Relaxed structures from a DFT study of In on Si's site at the 90° Shockley partial in Si (Fd-3m)

They can include metastable forms and reference structures, such as a clean host or a free molecule. Learned potentials proposed many of the starting structures, and made any amorphous part.

The defect in the dipole's cell (InSi575, charge -1), relaxed in r2SCAN:
576
Lattice="18.8602 -18.9094 0.0129 21.0645 18.9094 -0.0214 0 0 15.3992" pbc="T T T"
Si 19.644 -16.148 0.019
Si 21.831 -15.346 0.019
Si 15.076 -12.994 0.014
Si 21.739 -12.989 0.013
Si 17.295 -12.199 0.017
Si 23.924 -12.16 0.012
Si 10.548 -9.865 0.014
Si 17.265 -9.834 0.012
Si 23.9 -9.819 0.008
Si 19.489 -9.05 0.011
Si 19.521 -6.69 0.011
Si 26.128 -6.699 0
Si 8.258 -5.879 0.011
Si 15.068 -5.896 0.005
Si 21.748 -5.9 0.008
Si 28.34 -5.933 0.023
Si 28.383 -3.59 0.031
Si 15.166 -3.53 0.004
Si 21.854 -3.541 0.007
Si 3.678 -2.754 0.021
Si 17.439 -2.757 0.005
Si 24.089 -2.751 -0.001
Si 17.734 -0.408 0.014
Si 1.082 0.398 0.031
Si 19.971 0.396 -0.004
Si 20.24 2.747 0.014
Si 34.059 2.711 0.03
Si 7.34 2.793 0
Si 13.741 2.894 0.016
Si 22.482 3.542 0.017
Si 15.95 3.603 0.007
Si 36.256 3.551 0.02
Si 29.365 5.825 0.007
Si 16.016 5.938 0.009
Si 22.617 5.901 0.004
Si 31.61 6.642 -0.004
Si 18.226 6.708 0.003
Si 24.867 6.674 -0.001
Si 24.893 9.045 0.004
Si 11.644 9.063 -0.01
Si 18.249 9.055 0.005
Si 13.85 9.824 0.024
Si 20.457 9.848 -0.001
Si 27.12 9.854 0.026
Si 20.422 12.204 -0.003
Si 27.096 12.222 0.01
Si 16.024 12.935 -0.008
Si 22.631 12.995 -0.004
Si 22.536 15.354 -0.006
Si 18.107 16.132 -0.007
Si 3.347 -0.395 0.081
Si 7.629 0.43 0.071
Si 29.359 3.42 0.065
Si 13.828 12.156 0.057
Si 30.601 -2.876 0.17
Si 13.346 0.612 0.263
Si 31.146 -0.644 0.688
Si 11.132 0.618 1.254
Si 33.351 -0.615 1.676
Si 11.717 -3.425 1.806
Si 10.575 2.868 1.759
Si 18.427 -12.985 1.939
Si 25.026 -12.957 1.922
Si 13.898 -12.256 1.938
Si 20.633 -12.195 1.937
Si 13.893 -9.863 1.929
Si 20.6 -9.839 1.933
Si 27.188 -9.819 1.906
Si 16.132 -9.062 1.939
Si 29.406 -9.096 1.926
Si 9.43 -9.042 1.941
Si 22.808 -9.039 1.934
Si 29.402 -6.778 1.933
Si 16.166 -6.686 1.941
Si 22.836 -6.689 1.932
Si 9.433 -6.637 1.93
Si 18.414 -5.907 1.937
Si 25.052 -5.907 1.925
Si 11.685 -5.824 1.869
Si 25.142 -3.555 1.926
Si 18.518 -3.543 1.94
Si 33.754 -2.906 1.935
Si 20.77 -2.751 1.929
Si 14.054 -2.702 1.908
Si 21.046 -0.399 1.912
Si 27.615 -0.426 1.878
Si 23.318 0.39 1.86
Si 37.717 0.402 1.92
Si 23.62 2.74 1.915
Si 4.08 2.764 1.933
Si 16.957 2.755 1.94
Si 32.739 3.382 1.93
Si 19.18 3.546 1.938
Si 25.92 3.486 1.905
Si 6.23 3.61 1.904
Si 12.708 3.73 1.92
Si 32.722 5.798 1.919
Si 19.296 5.9 1.93
Si 25.991 5.865 1.916
Si 12.734 6.037 1.93
Si 28.256 6.625 1.95
Si 14.95 6.736 1.933
Si 21.522 6.697 1.928
Si 8.343 6.769 1.861
Si 28.265 9.029 1.935
Si 14.955 9.063 1.944
Si 21.555 9.057 1.928
Si 17.154 9.844 1.93
Si 23.78 9.845 1.926
Si 17.119 12.186 1.93
Si 23.754 12.211 1.925
Si 19.31 12.987 1.924
Si 25.974 13.02 1.932
Si 19.213 15.337 1.918
Si 21.397 16.143 1.918
Si 21.086 18.503 1.93
Si 16.347 -16.144 1.952
Si 18.541 -15.342 1.95
Si 31.599 -6.024 2.026
Si 4.83 -3.526 1.953
Si 27.359 -2.784 1.957
Si 7.056 -2.703 1.957
Si 14.525 -0.374 2.01
Si 4.48 0.417 2.001
Si 16.742 0.4 1.962
Si 30.382 2.648 2.048
Si 31.582 -3.703 2.098
Si 6.792 -0.336 2.107
Si 29.813 0.336 2.326
Si 11.229 -0.342 3.461
Si 34.258 0.334 3.688
Si 9.467 3.685 3.695
Si 26.091 -9.068 3.839
Si 12.774 -9.034 3.846
Si 26.095 -6.741 3.849
Si 12.791 -6.633 3.824
Si 24.077 -2.757 3.847
Si 10.656 -2.649 3.753
Si 24.297 -0.402 3.822
Si 36.57 -0.417 3.79
Si 1.107 0.407 3.849
Si 26.517 0.369 3.773
Si 33.992 2.703 3.829
Si 13.676 2.782 3.827
Si 22.524 3.538 3.842
Si 36.218 3.531 3.837
Si 22.631 5.903 3.846
Si 9.45 6.009 3.764
Si 24.88 6.679 3.841
Si 24.911 9.057 3.844
Si 20.412 12.194 3.85
Si 27.144 12.254 3.846
Si 22.619 12.986 3.847
Si 22.518 15.343 3.843
Si 18.11 16.145 3.841
Si 19.663 -16.143 3.871
Si 21.844 -15.338 3.871
Si 15.067 -13.012 3.858
Si 21.738 -12.988 3.862
Si 17.29 -12.213 3.861
Si 23.929 -12.191 3.857
Si 10.545 -9.874 3.862
Si 17.263 -9.848 3.859
Si 23.892 -9.848 3.855
Si 19.488 -9.059 3.858
Si 19.522 -6.699 3.856
Si 28.31 -6.04 3.854
Si 15.053 -5.871 3.863
Si 21.746 -5.903 3.855
Si 8.32 -5.803 3.864
Si 28.331 -3.733 3.863
Si 34.821 -3.617 3.886
Si 15.126 -3.493 3.869
Si 21.85 -3.548 3.851
Si 8.308 -3.388 3.854
Si 3.652 -2.758 3.866
Si 17.42 -2.743 3.866
Si 3.336 -0.4 3.872
Si 17.721 -0.394 3.921
Si 13.425 0.425 3.9
Si 19.993 0.396 3.87
Si 20.27 2.748 3.853
Si 26.985 2.699 3.874
Si 7.295 2.895 3.857
Si 15.89 3.554 3.856
Si 29.354 5.819 3.912
Si 15.991 5.905 3.859
Si 31.609 6.63 3.853
Si 18.207 6.687 3.852
Si 11.642 6.772 3.852
Si 18.237 9.037 3.852
Si 11.639 9.091 3.859
Si 13.86 9.806 3.878
Si 20.444 9.838 3.852
Si 27.151 9.86 3.853
Si 13.847 12.125 3.911
Si 16.023 12.951 3.865
Si 30.467 -2.876 4.027
Si 29.327 3.417 3.981
Si 7.702 0.605 4.124
Si 29.909 -0.623 4.532
Si 9.905 0.609 5.124
Si 27.693 -0.615 5.524
Si 10.442 2.852 5.628
Si 11.707 -3.435 5.738
Si 33.412 -0.432 5.72
Si 37.701 0.395 5.708
Si 8.358 6.75 5.714
Si 21.105 18.511 5.745
Si 16.319 -16.153 5.781
Si 18.521 -15.354 5.789
Si 18.417 -12.995 5.789
Si 25.024 -12.942 5.796
Si 13.941 -12.209 5.783
Si 20.625 -12.205 5.788
Si 13.914 -9.832 5.77
Si 20.589 -9.85 5.786
Si 27.195 -9.828 5.759
Si 22.797 -9.058 5.779
Si 29.401 -9.066 5.794
Si 9.428 -9.049 5.789
Si 16.149 -9.048 5.781
Si 16.18 -6.681 5.777
Si 22.818 -6.712 5.781
Si 29.398 -6.745 5.802
Si 9.432 -6.647 5.785
Si 31.606 -6.013 5.839
Si 18.425 -5.905 5.78
Si 25.029 -5.942 5.775
Si 11.679 -5.833 5.762
Si 25.09 -3.607 5.777
Si 4.815 -3.544 5.778
Si 18.532 -3.547 5.778
Si 27.301 -2.898 5.769
Si 20.782 -2.751 5.778
Si 33.703 -2.796 5.786
Si 7.026 -2.706 5.77
Si 14.015 -2.696 5.817
Si 21.063 -0.401 5.788
Si 4.319 0.411 5.824
Si 16.583 0.406 5.842
Si 23.303 0.403 5.77
Si 16.944 2.748 5.78
Si 4.084 2.776 5.785
Si 23.598 2.753 5.78
Si 19.176 3.538 5.769
Si 25.877 3.523 5.784
Si 32.863 3.502 5.787
Si 6.239 3.633 5.802
Si 12.654 3.584 5.755
Si 12.702 5.929 5.763
Si 19.294 5.897 5.775
Si 25.975 5.891 5.78
Si 32.784 5.877 5.775
Si 14.915 6.693 5.786
Si 21.523 6.688 5.771
Si 28.233 6.662 5.812
Si 14.938 9.031 5.802
Si 21.555 9.048 5.772
Si 28.255 9.05 5.786
Si 17.145 9.814 5.778
Si 23.781 9.833 5.771
Si 17.122 12.155 5.776
Si 23.75 12.199 5.768
Si 19.306 12.987 5.773
Si 25.967 13.004 5.765
Si 19.215 15.344 5.769
Si 21.403 16.147 5.769
Si 31.583 -3.695 5.891
Si 6.526 -0.371 5.884
Si 14.261 -0.335 5.945
Si 30.632 2.678 5.872
Si 31.225 0.367 6.179
Si 9.813 -0.372 7.309
Si 26.776 0.33 7.542
Si 10.407 -2.679 7.595
Si 24.452 -0.41 7.64
Si 34.519 0.371 7.605
Si 9.464 3.678 7.588
Si 9.442 6 7.641
Si 19.644 -16.147 7.719
Si 21.831 -15.346 7.72
Si 15.076 -12.994 7.714
Si 21.739 -12.989 7.714
Si 17.295 -12.199 7.716
Si 23.924 -12.16 7.712
Si 10.548 -9.867 7.717
Si 17.264 -9.834 7.712
Si 23.9 -9.819 7.708
Si 12.783 -9.053 7.697
Si 19.489 -9.05 7.71
Si 26.107 -9.038 7.685
Si 12.813 -6.667 7.674
Si 19.52 -6.69 7.71
Si 26.128 -6.699 7.699
Si 8.258 -5.879 7.708
Si 15.068 -5.896 7.704
Si 21.748 -5.901 7.707
Si 28.34 -5.933 7.722
Si 28.387 -3.59 7.731
Si 34.806 -3.634 7.688
Si 8.184 -3.507 7.697
Si 15.166 -3.53 7.702
Si 21.853 -3.542 7.707
Si 3.678 -2.754 7.72
Si 17.439 -2.757 7.702
Si 24.088 -2.753 7.7
Si 17.732 -0.408 7.709
Si 36.726 -0.411 7.665
Si 1.082 0.398 7.732
Si 19.969 0.396 7.689
Si 20.24 2.747 7.696
Si 27.026 2.691 7.674
Si 34.052 2.712 7.704
Si 7.341 2.793 7.702
Si 13.741 2.895 7.716
Si 29.349 3.418 7.725
Si 22.481 3.543 7.691
Si 15.95 3.604 7.706
Si 36.25 3.551 7.693
Si 29.361 5.824 7.726
Si 16.016 5.938 7.709
Si 22.616 5.902 7.7
Si 31.608 6.64 7.7
Si 11.646 6.741 7.683
Si 18.226 6.708 7.702
Si 24.865 6.675 7.709
Si 24.892 9.045 7.701
Si 11.644 9.063 7.691
Si 18.25 9.054 7.705
Si 13.85 9.825 7.726
Si 20.457 9.848 7.698
Si 27.121 9.851 7.702
Si 20.422 12.204 7.697
Si 27.097 12.219 7.693
Si 16.021 12.941 7.691
Si 22.631 12.995 7.695
Si 22.536 15.354 7.694
Si 18.103 16.134 7.691
Si 30.606 -2.875 7.848
Si 3.347 -0.395 7.782
Si 7.629 0.43 7.772
Si 13.827 12.157 7.76
Si 13.346 0.613 7.962
Si 31.13 -0.636 8.356
Si 11.133 0.618 8.954
Si 33.334 -0.605 9.363
Si 11.719 -3.421 9.504
Si 10.578 2.869 9.459
Si 16.328 -16.145 9.643
Si 18.527 -15.344 9.645
Si 18.423 -12.987 9.639
Si 25.025 -12.957 9.623
Si 13.893 -12.257 9.637
Si 20.63 -12.197 9.637
Si 13.893 -9.861 9.63
Si 20.598 -9.841 9.632
Si 27.188 -9.817 9.607
Si 16.132 -9.062 9.638
Si 29.406 -9.093 9.626
Si 9.431 -9.036 9.641
Si 22.806 -9.041 9.633
Si 29.402 -6.774 9.633
Si 16.166 -6.685 9.64
Si 22.835 -6.692 9.631
Si 9.435 -6.633 9.628
Si 18.412 -5.908 9.636
Si 25.051 -5.909 9.624
Si 11.687 -5.819 9.568
Si 25.143 -3.557 9.627
Si 4.831 -3.531 9.649
Si 18.515 -3.544 9.638
Si 33.747 -2.894 9.631
Si 20.765 -2.754 9.628
Si 14.056 -2.699 9.607
Si 21.037 -0.401 9.608
Si 27.616 -0.422 9.59
Si 23.304 0.387 9.558
Si 37.708 0.403 9.617
Si 30.47 2.604 9.617
Si 23.585 2.742 9.595
Si 4.077 2.763 9.635
Si 16.962 2.755 9.635
Si 32.76 3.372 9.602
Si 19.188 3.544 9.631
Si 25.864 3.479 9.603
Si 6.228 3.61 9.605
Si 12.711 3.731 9.621
Si 32.718 5.795 9.623
Si 19.297 5.9 9.628
Si 25.993 5.863 9.622
Si 12.735 6.038 9.63
Si 14.95 6.738 9.634
Si 21.522 6.695 9.627
Si 8.343 6.77 9.562
Si 14.955 9.065 9.646
Si 21.557 9.056 9.626
Si 28.255 9.055 9.617
Si 17.155 9.846 9.629
Si 23.782 9.846 9.625
Si 17.118 12.189 9.628
Si 23.755 12.211 9.623
Si 19.31 12.988 9.623
Si 25.977 13.013 9.625
Si 19.21 15.339 9.617
Si 21.395 16.144 9.617
Si 21.079 18.503 9.628
Si 31.594 -6.009 9.724
Si 27.361 -2.78 9.656
Si 7.056 -2.704 9.656
Si 14.528 -0.372 9.708
Si 4.479 0.416 9.701
Si 16.745 0.401 9.659
Si 28.247 6.671 9.65
Si 31.573 -3.685 9.796
Si 6.791 -0.338 9.807
Si 29.826 0.342 10.006
Si 11.232 -0.341 11.162
Si 34.245 0.333 11.386
Si 9.468 3.685 11.394
Si 26.091 -9.066 11.539
Si 12.787 -9.01 11.546
Si 26.096 -6.739 11.549
Si 12.8 -6.617 11.524
Si 21.834 -3.565 11.55
Si 24.055 -2.783 11.546
Si 10.657 -2.647 11.453
Si 24.257 -0.441 11.517
Si 36.561 -0.417 11.487
Si 26.453 0.329 11.468
Si 1.102 0.406 11.547
Si 33.981 2.701 11.532
Si 13.683 2.783 11.527
Si 22.516 3.537 11.543
Si 36.206 3.527 11.536
Si 22.629 5.902 11.546
Si 9.451 6.01 11.463
Si 24.877 6.681 11.541
Si 24.912 9.059 11.544
Si 20.414 12.193 11.548
Si 27.143 12.256 11.546
Si 22.62 12.985 11.546
Si 22.518 15.342 11.542
Si 18.108 16.146 11.54
Si 19.65 -16.144 11.569
Si 21.835 -15.34 11.57
Si 15.061 -13.014 11.557
Si 21.735 -12.99 11.562
Si 17.284 -12.216 11.561
Si 23.927 -12.192 11.557
Si 17.26 -9.852 11.558
Si 10.569 -9.847 11.561
Si 23.892 -9.849 11.555
Si 19.484 -9.065 11.557
Si 19.515 -6.706 11.556
Si 28.31 -6.034 11.554
Si 15.059 -5.861 11.563
Si 21.738 -5.915 11.554
Si 8.321 -5.802 11.563
Si 28.334 -3.726 11.564
Si 34.818 -3.615 11.581
Si 15.13 -3.486 11.569
Si 8.309 -3.387 11.554
Si 3.653 -2.763 11.564
Si 17.422 -2.74 11.565
Si 3.333 -0.403 11.571
Si 17.722 -0.392 11.62
Si 13.428 0.426 11.6
Si 19.992 0.396 11.57
Si 26.827 2.634 11.565
Si 20.267 2.748 11.553
Si 7.295 2.895 11.556
Si 15.899 3.553 11.556
Si 15.993 5.905 11.558
Si 29.358 5.965 11.606
Si 18.209 6.686 11.552
Si 31.615 6.674 11.551
Si 11.643 6.774 11.551
Si 18.239 9.037 11.55
Si 11.639 9.094 11.558
Si 13.858 9.816 11.578
Si 20.447 9.837 11.551
Si 27.151 9.865 11.554
Si 13.842 12.138 11.611
Si 16.021 12.954 11.562
Si 30.464 -2.851 11.728
In 29.298 3.4 11.719
Si 7.703 0.605 11.823
Si 29.915 -0.592 12.238
Si 9.906 0.609 12.823
Si 27.689 -0.604 13.21
Si 10.444 2.853 13.327
Si 11.709 -3.432 13.438
Si 33.429 -0.449 13.428
Si 37.695 0.394 13.408
Si 8.357 6.751 13.413
Si 21.101 18.511 13.444
Si 16.303 -16.154 13.487
Si 18.51 -15.357 13.492
Si 18.413 -12.997 13.489
Si 25.024 -12.942 13.495
Si 13.936 -12.209 13.482
Si 20.622 -12.207 13.488
Si 20.588 -9.851 13.485
Si 13.915 -9.83 13.469
Si 27.195 -9.826 13.459
Si 22.795 -9.059 13.479
Si 29.401 -9.063 13.493
Si 9.429 -9.042 13.488
Si 16.15 -9.048 13.481
Si 16.18 -6.68 13.477
Si 22.818 -6.713 13.481
Si 29.398 -6.741 13.501
Si 9.434 -6.643 13.486
Si 31.603 -5.998 13.543
Si 18.424 -5.906 13.48
Si 25.029 -5.941 13.475
Si 11.681 -5.828 13.463
Si 25.092 -3.606 13.476
Si 4.816 -3.548 13.48
Si 18.53 -3.547 13.479
Si 27.302 -2.888 13.467
Si 20.778 -2.753 13.478
Si 33.712 -2.806 13.491
Si 7.026 -2.707 13.47
Si 14.017 -2.694 13.517
Si 21.058 -0.403 13.491
Si 4.318 0.41 13.522
Si 16.586 0.407 13.544
Si 23.293 0.4 13.469
Si 16.95 2.749 13.483
Si 4.081 2.775 13.482
Si 23.566 2.755 13.498
Si 19.184 3.537 13.476
Si 25.828 3.516 13.482
Si 32.894 3.499 13.52
Si 6.237 3.632 13.5
Si 12.657 3.584 13.453
Si 12.703 5.929 13.461
Si 19.296 5.897 13.476
Si 25.98 5.888 13.472
Si 32.779 5.877 13.47
Si 14.916 6.694 13.484
Si 21.524 6.686 13.472
Si 28.227 6.709 13.51
Si 14.938 9.033 13.499
Si 21.557 9.047 13.473
Si 28.245 9.079 13.507
Si 17.146 9.814 13.476
Si 23.782 9.833 13.471
Si 17.122 12.155 13.473
Si 23.75 12.199 13.468
Si 19.306 12.986 13.472
Si 25.97 12.998 13.47
Si 19.215 15.344 13.467
Si 21.403 16.147 13.468
Si 31.579 -3.676 13.596
Si 6.526 -0.372 13.583
Si 14.264 -0.333 13.646
Si 30.729 2.616 13.707
Si 31.256 0.33 13.921
Si 9.812 -0.372 15.008
Si 26.776 0.335 15.231
Si 10.407 -2.679 15.296
Si 24.453 -0.408 15.335
Si 34.526 0.368 15.313
Si 9.464 3.678 15.285
Si 9.442 6 15.34
Si 12.784 -9.053 15.396
Si 26.107 -9.038 15.385
Si 12.813 -6.667 15.374
Si 34.813 -3.642 15.391
Si 8.184 -3.507 15.398
Si 36.732 -0.413 15.37
Si 27.033 2.696 15.35
Si 11.646 6.741 15.381
